Relaxed crystal structures

KBeAsO4 (I-4), relaxed in r2SCAN:
{"group": "I-4", "cell": {"a": 5.197, "c": 7.205}, "sites": [["K", "2a", 0, 0, 0], ["Be", "2c", 0, 0.5, 0.25], ["As", "2b", 0, 0, 0.5], ["O", "8g", 0.0956, 0.2487, 0.3675]]}

CsBeAsO4 (Pna21), relaxed in r2SCAN:
{"group": "Pna2_1", "cell": {"a": 9.412, "b": 8.846, "c": 5.167}, "sites": [["Cs", "4a", 0.0061, 0.1826, 0], ["Be", "4a", 0.1706, 0.405, 0.4993], ["As", "4a", 0.1742, 0.5858, 0.9977], ["O", "4a", -0.0001, 0.6225, 0.9823], ["O", "4a", 0.2228, 0.4464, 0.7921], ["O", "4a", 0.2239, 0.538, 0.3003], ["O", "4a", 0.2416, 0.2445, 0.4081]]}

LiHgAsO4 (Pnma), relaxed in r2SCAN:
{"group": "Pnma", "cell": {"a": 11.335, "b": 6.46, "c": 4.977}, "sites": [["Li", "4a", 0, 0, 0], ["Hg", "4c", 0.2819, 0.25, 0.9678], ["As", "4c", 0.0845, 0.25, 0.4094], ["O", "4c", 0.0839, 0.25, 0.7452], ["O", "4c", 0.4504, 0.25, 0.2416], ["O", "8d", 0.1541, 0.0435, 0.2621]]}

LiHgAsO4 (C2), relaxed in r2SCAN:
{"group": "I2", "cell": {"a": 5.245, "b": 7.735, "c": 5.06, "beta": 90.39}, "sites": [["Li", "2a", 0, 0, 0], ["Hg", "2a", 0, 0.4687, 0], ["As", "2b", 0.5, 0.2428, 0], ["O", "4c", 0.2875, 0.1235, 0.1701], ["O", "4c", 0.834, 0.8695, 0.2839]]}

Ga2AlAsTe3 (Cm), relaxed in r2SCAN:
{"group": "Cm", "cell": {"a": 8.371, "b": 8.283, "c": 7.186, "beta": 125.21}, "sites": [["Ga", "4b", 0, 0.2281, 0], ["Al", "2a", 0.0044, 0, 0.464], ["As", "2a", 0.1545, 0, 0.257], ["Te", "2a", 0.6185, 0, 0.2506], ["Te", "4b", 0.1087, 0.2652, 0.7178]]}
